Relaxed structures: Fd-3m ZnAl2O4(100) on Pm-3m BaSnO3(100)

1 cell of ZnAl2O4(100) on 2 of BaSnO3(100), with [01-1] along [011]; the film is strained by +2.3% and +2.3% in the plane and −2.2% along its normal. The learned potential PET-MAD placed the film on the substrate, for up to three pairs of terminations. DFT then relaxed up to 6 Å on each side of the interface, with the rest of the substrate held and the rest of the film rigid, and the same atoms of each slab alone.

The strained slab of Fd-3m ZnAl2O4(100) alone (18 Al, 36 O and 9 Zn atoms), relaxed in r2SCAN+rVV10:
63
Lattice="4.1233 4.1233 0 -4.1233 4.1233 0 0 0 32" pbc="T T F"
O 1.65 6.58 6.764
O -1.577 6.097 7.195
Al 0.09 6.305 7.291
Zn -1.367 2.996 8.135
Al 2.083 2.297 8.918
O 2.341 4.168 9.043
O 0.124 2.155 9.11
O 0.052 6.612 9.077
O -2.207 4.454 9.22
Al -0.002 0.221 9.327
Zn 1.203 5.333 10.088
O 1.979 2.194 10.934
O 0.19 0.433 11.105
Al 0.083 2.36 11.081
Al -1.98 4.414 11.078
O -1.845 2.47 11.165
O -0.049 4.272 11.152
Zn 3.116 3.324 12.067
Al -1.982 2.349 13.048
O -0.058 2.473 12.961
O -1.843 4.287 12.961
Al 0.08 4.41 13.048
O 2.005 4.536 13.136
O 0.218 6.349 13.136
Zn 1.11 1.318 14.033
O -2.107 2.211 14.931
O 0.203 4.548 14.931
Al 2.142 4.41 15.018
Al 0.079 6.471 15.018
O -0.044 0.149 15.105
O 2.264 2.487 15.106
Zn -0.953 3.38 16.003
O 2.28 4.287 16.901
O -0.058 6.596 16.901
Al 0.08 0.287 16.988
Al 2.141 2.349 16.988
O 0.218 2.226 17.076
O -2.119 4.536 17.076
Zn 1.11 5.441 17.973
O 0.203 0.425 18.871
O 2.017 2.211 18.871
Al 0.079 2.348 18.959
O -1.859 2.487 19.046
O -0.044 4.272 19.046
Al -1.981 4.41 18.959
Zn 3.115 3.436 19.937
O -1.865 4.271 20.842
Al -1.968 2.343 20.925
O -0.059 2.476 20.855
Al 0.084 4.408 20.926
O 0.227 6.367 20.899
O 1.99 4.57 21.07
Zn 0.997 1.22 21.915
Al 0.013 6.557 22.677
O 0.126 4.639 22.782
O -2.177 2.301 22.908
O 2.284 2.366 22.924
O 3.952 4.216 22.969
Al 2.084 4.464 23.093
Zn -1.309 3.787 23.874
Al 1.957 2.313 24.695
O 1.718 3.978 24.809
O -1.867 4.887 25.247

The interface (18 Al, 10 Ba, 66 O, 10 Sn and 9 Zn atoms), relaxed in r2SCAN+rVV10:
113
Lattice="4.1233 4.1233 0 -4.1233 4.1233 0 0 0 51.84" pbc="T T F"
O 2.059 2.06 6.761
O 2.059 6.183 6.761
Ba -4.122 4.122 6.885
Ba 0.001 4.122 6.885
O 0 2.06 8.822
O -2.061 4.122 8.822
O 2.062 4.122 8.822
Sn -2.063 6.183 8.8
O 0 6.183 8.822
Sn 2.061 6.183 8.8
O -2.063 2.062 10.871
O 2.061 2.062 10.871
Ba -0.003 4.12 10.9
Ba 4.121 4.12 10.9
Sn -2.062 2.062 12.934
O 0 2.062 12.934
Sn 2.062 2.062 12.934
O -2.062 4.123 12.934
O 2.062 4.123 12.934
O 0 6.185 12.934
Ba 0 0 14.996
O -2.062 2.062 14.996
O 2.062 2.062 14.996
Ba 0 4.123 14.996
Sn -2.062 2.062 17.058
O 0 2.062 17.058
Sn 2.062 2.062 17.058
O -2.062 4.123 17.058
O 2.062 4.123 17.058
O 0 6.185 17.058
Ba 0 0 19.119
O -2.062 2.062 19.119
O 2.062 2.062 19.119
Ba 0 4.123 19.119
O 2.048 4.124 21.055
O 0.001 2.051 21.165
Sn 2.055 2.077 21.166
O 0.004 6.206 21.188
Sn 2.071 6.166 21.196
O -2.046 4.123 21.259
O 2.049 2.313 23.221
Ba -0.002 4.159 23.208
Ba -0.023 8.205 23.199
O 2.108 5.933 23.288
O -2.122 4.122 24.788
Sn -2.144 6.059 25.211
O 0.068 2.464 25.318
O 0.026 6.157 25.27
Sn -1.938 2.11 25.366
O 2.741 4.217 25.835
Al -0.275 7.176 26.856
O -2.627 2.94 27.118
O -1.718 6.087 27.186
Zn -1.585 4.236 28.055
O -0.53 7.508 28.779
O -0.326 3.006 29.017
Al 1.645 3.09 28.983
O 1.769 4.941 28.979
Al -0.565 1.079 29.2
O -2.768 5.3 29.214
Zn 0.632 6.229 29.865
O 1.472 3.012 30.9
O -0.374 1.27 31.001
Al -0.453 3.2 30.984
O -0.584 5.113 31.044
Al -2.539 5.223 31.025
O -2.401 3.292 31.063
Zn 2.59 4.176 31.999
O -0.599 3.299 32.873
O -2.385 5.114 32.873
Al -2.523 3.175 32.96
Al -0.462 5.236 32.96
O 1.463 5.362 33.048
O -0.323 7.176 33.048
Zn 0.569 2.144 33.945
O -2.648 3.037 34.843
O -0.338 5.375 34.843
Al 1.6 5.236 34.931
Al -0.462 7.298 34.931
O -0.586 0.975 35.018
O 1.723 3.313 35.018
Zn -1.494 4.206 35.916
O 1.738 5.114 36.813
O -0.6 7.422 36.813
Al -0.462 1.113 36.9
Al 1.6 3.175 36.9
O -0.323 3.052 36.988
O -2.66 5.362 36.989
Zn 0.569 6.267 37.885
O -0.338 1.251 38.783
O 1.475 3.037 38.783
Al -0.462 3.174 38.871
Al -2.523 5.236 38.871
O -2.4 3.313 38.958
O -0.586 5.098 38.958
Zn 2.639 4.198 39.818
O -0.591 3.298 40.763
O -2.398 5.111 40.769
Al -0.459 5.221 40.848
Al -2.523 3.191 40.853
O 1.481 5.372 40.867
O -0.342 7.146 40.883
Zn 0.489 2.077 41.832
Al 1.657 5.249 42.695
O -0.266 5.376 42.724
Al -0.469 7.282 42.731
O -0.649 0.857 42.842
O -2.672 3.034 42.772
O 1.693 3.334 43.019
Zn -1.432 4.223 44.115
Al 1.049 2.541 44.556
O -0.516 2.877 44.938
O -1.814 5.74 45.09

The strained slab of Fd-3m ZnAl2O4(100) alone (18 Al, 36 O and 9 Zn atoms), relaxed in r2SCAN+rVV10:
63
Lattice="4.1233 4.1233 0 -4.1233 4.1233 0 0 0 32" pbc="T T F"
O -2.824 3.244 6.806
O -1.748 6.318 7.308
Al -0.168 6.936 7.439
Zn -1.763 4.297 7.915
Al 1.627 3.037 9
O 1.797 4.93 8.973
O -0.361 3.001 9.086
O -0.459 7.461 9.128
Al -0.548 1.091 9.32
O -2.77 5.278 9.309
Zn 0.727 6.135 10.118
O 1.466 3.016 10.976
O -0.379 1.279 11.116
Al -0.443 3.2 11.074
Al -2.53 5.225 11.123
O -2.374 3.29 11.194
O -0.571 5.1 11.17
Zn 2.598 4.151 12.101
O -0.583 3.294 12.986
O -2.368 5.109 12.985
Al -2.506 3.17 13.072
Al -0.445 5.231 13.073
O 1.48 5.357 13.161
O -0.306 7.17 13.16
Zn 0.586 2.139 14.057
O -2.631 3.032 14.955
Al 1.617 5.231 15.043
O -0.321 5.369 14.955
Al -0.446 7.293 15.043
O -0.569 0.97 15.13
O 1.74 3.308 15.13
Zn -1.477 4.2 16.028
O 1.755 5.109 16.925
O -0.583 7.417 16.926
Al -0.445 1.108 17.013
Al 1.617 3.17 17.013
O -0.306 3.047 17.1
O -2.643 5.357 17.101
Zn 0.586 6.262 17.998
O -0.322 1.246 18.895
O 1.492 3.032 18.895
Al -0.445 3.169 18.983
Al -2.506 5.231 18.983
O -2.384 3.308 19.07
O -0.569 5.093 19.07
Zn 2.656 4.193 19.93
O -0.574 3.293 20.875
O -2.381 5.106 20.881
Al -2.506 3.186 20.966
Al -0.443 5.216 20.96
O 1.498 5.366 20.98
O -0.325 7.141 20.995
Zn 0.506 2.072 21.944
Al 1.674 5.244 22.807
O -0.25 5.371 22.836
Al -0.452 7.277 22.843
O -2.655 3.029 22.884
O -0.632 0.852 22.954
O 1.71 3.329 23.131
Zn -1.415 4.218 24.227
Al 1.066 2.536 24.668
O -0.499 2.872 25.051
O -1.797 5.735 25.202

The interface (18 Al, 10 Ba, 66 O, 10 Sn and 9 Zn atoms), relaxed in r2SCAN+rVV10:
113
Lattice="4.1233 4.1233 0 -4.1233 4.1233 0 0 0 51.84" pbc="T T F"
O -0.001 2.059 6.708
Sn 2.06 2.06 6.727
O -2.059 4.122 6.708
O 2.064 4.122 6.708
O -0.001 6.182 6.708
Sn 2.06 6.184 6.727
Ba -0.002 4.12 8.699
Ba -0.002 8.243 8.699
O -2.062 6.184 8.753
O 2.062 6.184 8.753
O 0.001 2.061 10.809
O -2.059 4.122 10.81
O 2.064 4.122 10.81
Sn -2.061 6.183 10.815
O 0.001 6.184 10.809
Sn 2.062 6.183 10.815
Ba 0 0 12.869
O -2.062 2.062 12.869
O 2.062 2.062 12.869
Ba 0 4.123 12.869
Sn -2.062 2.062 14.931
O 0 2.062 14.931
Sn 2.062 2.062 14.931
O -2.062 4.123 14.931
O 2.062 4.123 14.931
O 0 6.185 14.931
Ba 0 0 16.993
O -2.062 2.062 16.993
O 2.062 2.062 16.993
Ba 0 4.123 16.993
Sn -2.062 2.062 19.054
O 0 2.062 19.054
Sn 2.062 2.062 19.054
O -2.062 4.123 19.054
O 2.062 4.123 19.054
O 0 6.185 19.054
Ba -0.008 0.008 21.103
O -2.008 2.008 21.09
O 2.007 2.118 21.136
Ba 0.004 4.12 21.098
O -2.074 4.1 23.035
O 0.024 6.197 23.035
Sn -2.086 2.087 23.149
Sn -2.043 6.167 23.203
O -0.04 2.067 23.273
O 2.058 4.164 23.273
Ba 0.015 4.11 25.127
Ba -0.028 0.03 25.187
O -1.884 6.007 25.163
O -2.329 2.332 25.397
Al -1.807 1.809 27
O -0.157 2.151 27.039
O 1.974 4.282 27.039
Zn 0.98 3.145 28.078
O -2.365 2.368 28.746
O -4.022 4.025 29.118
Al -2.22 4.236 29.23
O -0.287 4.414 29.158
O -2.006 6.131 29.206
Al -0.11 6.346 29.23
Zn -1.135 1.137 29.89
O -2.019 4.351 31.046
O -0.226 6.146 31.046
Al 1.94 2.184 31.076
O 0.003 2.3 31.115
O 1.828 4.12 31.115
Al -0.096 4.223 31.055
Zn -3.208 3.211 32.09
O 1.809 2.302 32.94
O 0.024 4.117 32.94
Al -0.115 2.178 33.027
Al 1.947 4.239 33.027
O -2.038 2.055 33.115
O 3.872 4.365 33.115
Zn -1.146 5.27 34.012
O -0.239 2.04 34.91
O 2.07 4.377 34.91
Al -0.114 0.116 34.998
Al -2.177 2.177 34.998
O -2.3 4.101 35.084
O 0.008 6.439 35.085
Zn 0.915 3.208 35.982
O -4.1 4.117 36.88
O 1.809 6.425 36.88
Al -2.176 4.239 36.967
Al -0.115 6.301 36.967
O -0.252 4.365 37.055
O -2.038 6.178 37.055
Zn -1.146 1.147 37.952
O -0.239 6.163 38.85
Al 1.946 2.177 38.938
Al -0.114 4.239 38.938
O -2.053 4.377 38.85
O 0.008 2.316 39.025
O 1.823 4.101 39.025
Zn -3.199 3.201 39.885
O 1.818 2.301 40.83
O 0.01 4.114 40.836
O -0.234 0.251 40.934
Al -0.115 2.193 40.92
Al 1.949 4.224 40.915
O 2.067 6.149 40.949
Zn -1.226 5.204 41.899
Al -0.058 0.128 42.762
O -0.263 2.037 42.839
O 2.142 4.379 42.791
Al 1.939 6.285 42.798
O -2.363 3.984 42.908
O -0.021 6.461 43.086
Zn 0.977 3.225 44.181
Al -0.666 5.667 44.623
O -2.231 6.003 45.005
O 0.595 4.743 45.156
